Relaxed crystal structures

V2O3 (Pbca), relaxed in r2SCAN+U:
{"group": "Pbca", "cell": {"a": 5.038, "b": 5.368, "c": 14.787}, "sites": [["V", "8c", -0.0015, 0.7436, 0.1782], ["V", "8c", 0.0026, 0.1758, 0.073], ["O", "8c", 0.2991, 0.9693, 0.1252], ["O", "8c", 0.8445, 0.8275, 0.0489], ["O", "8c", 0.8593, 0.1137, 0.2018]]}
